Relaxed structures: Zn0.4375Cd0.5625Se/Hg0.3125Cd0.0625Mg0.625S0.3125Se0.6875 on InP(001)

Each layer is strained to the substrate's lattice, and an alloy is one quasirandom cell.

Bulk Hg0.3125Cd0.0625Mg0.625S0.3125Se0.6875, strained in its (001) plane (1 Cd, 5 Hg, 10 Mg, 5 S and 11 Se atoms), relaxed in r2SCAN+rVV10:
32
Lattice="8.3226 0 0 0 8.3226 0 0 0 11.9688" pbc="T T T"
Mg 4.218 4.161 0.633
Mg 4.047 0.001 0.684
Hg 0.015 4.163 0.819
Mg 0.058 0 0.851
S 6.151 4.159 2.149
Se 6.175 8.285 2.101
S 2.101 0.019 2.211
Se 2.229 4.182 2.286
Mg 2.084 2.02 3.649
Hg 6.18 2.099 3.688
Cd 6.219 6.176 3.692
Mg 2.132 6.353 3.655
Se 0.046 1.997 5.195
Se 0.066 6.338 5.178
Se 4.056 2.052 5.277
Se 4.112 6.267 5.267
Hg 0.084 4.173 6.723
Mg 4.123 4.162 6.692
Mg 4.218 8.321 6.785
Mg 8.304 8.321 6.811
S 6.241 8.32 8.145
Se 6.186 4.157 8.204
Se 2.113 8.321 8.266
Se 2.191 4.161 8.351
Hg 6.159 2.004 9.772
Mg 2.145 2.06 9.785
Mg 2.144 6.26 9.785
Hg 6.153 6.308 9.769
Se 0.048 1.999 11.242
Se 0.046 6.324 11.237
S 4.076 2.063 11.3
S 4.073 6.259 11.3

A superlattice of the two layers (16 Cd, 7 Hg, 15 Mg, 7 S, 41 Se and 10 Zn atoms), relaxed in r2SCAN:
96
Lattice="8.3226 0 0 0 8.3226 0 0 0 35.7536" pbc="T T T"
Zn 0.026 0.019 0.65
Cd 4.141 0.011 0.719
Zn 0.032 4.142 0.682
Cd 4.094 4.145 0.752
Se 6.37 0.002 2.079
Se 6.358 4.163 2.103
Se 1.953 0.098 2.184
Se 1.925 4.06 2.254
Zn 2.001 2.048 3.67
Cd 6.296 2.069 3.703
Cd 2.014 6.268 3.706
Cd 6.312 6.258 3.697
Se 4.027 2.074 5.062
Se 0.117 1.957 5.239
Se 4.164 6.239 5.216
Se 8.319 6.354 5.389
Cd 0.034 4.108 6.746
Zn 0.033 0.038 6.78
Cd 4.106 0.047 6.764
Cd 4.094 4.105 6.756
Se 6.349 0.122 8.18
Se 1.952 0.001 8.314
Se 6.24 4.044 8.283
Se 2.05 4.161 8.418
Zn 2.013 2.055 9.7
Zn 6.317 2.054 9.685
Zn 2.007 6.267 9.706
Cd 6.319 6.273 9.691
Se 4.166 2.046 10.899
Se 4.049 6.259 11.031
Se 0 2.072 11.15
Se 0.118 6.246 11.278
Cd 4.124 4.105 12.527
Zn 0.035 0.038 12.581
Cd 4.107 0.042 12.581
Zn 0.028 4.12 12.571
Se 6.34 0.005 13.96
Se 6.337 4.155 13.965
Se 1.967 0.124 14.102
Se 1.979 4.028 14.068
Cd 2.06 6.219 15.524
Zn 2.049 2.094 15.572
Cd 6.261 2.073 15.583
Cd 6.27 6.248 15.562
Se 4.039 2.087 17.029
Se 0.115 2.02 17.068
Se 4.151 6.233 17.129
Se 0.018 6.313 17.167
Mg 4.045 0.023 18.555
Mg 4.19 4.133 18.575
Mg 0.103 0.034 18.666
Hg 0.023 4.136 18.671
Se 6.21 0.005 19.919
S 6.163 4.146 20.02
S 2.106 0.01 20.074
Se 2.201 4.161 20.191
Mg 2.092 1.989 21.527
Cd 6.22 6.208 21.505
Mg 2.103 6.344 21.523
Hg 6.197 2.095 21.57
Se 0.046 6.354 23.034
Se 0.061 1.985 23.071
Se 4.064 2.053 23.135
Se 4.113 6.276 23.088
Mg 4.139 4.178 24.519
Hg 0.099 4.181 24.569
Mg 4.202 8.312 24.618
Mg 8.282 8.317 24.683
S 6.212 0.003 25.976
Se 6.187 4.165 26.032
Se 2.113 0.001 26.096
Se 2.219 4.167 26.18
Hg 6.146 2.013 27.596
Mg 2.186 2.061 27.604
Mg 2.185 6.269 27.604
Hg 6.139 6.314 27.595
Se 0.064 2 29.015
Se 0.062 6.341 29.002
S 4.079 6.267 29.146
S 4.082 2.06 29.151
Mg 4.217 4.166 30.442
Mg 4.059 0 30.51
Hg 0.008 4.176 30.529
Mg 0.069 0.003 30.58
S 6.18 4.189 31.903
Se 6.224 8.28 31.88
Se 2.19 4.175 32.032
S 2.067 8.319 31.991
Mg 2.038 2.016 33.384
Hg 6.278 2.119 33.43
Mg 2.048 6.317 33.42
Cd 6.288 6.182 33.49
Se 4.074 2.085 34.883
Se 4.088 6.233 34.915
Se 0.073 2.091 35.04
Se 0.084 6.233 35.08
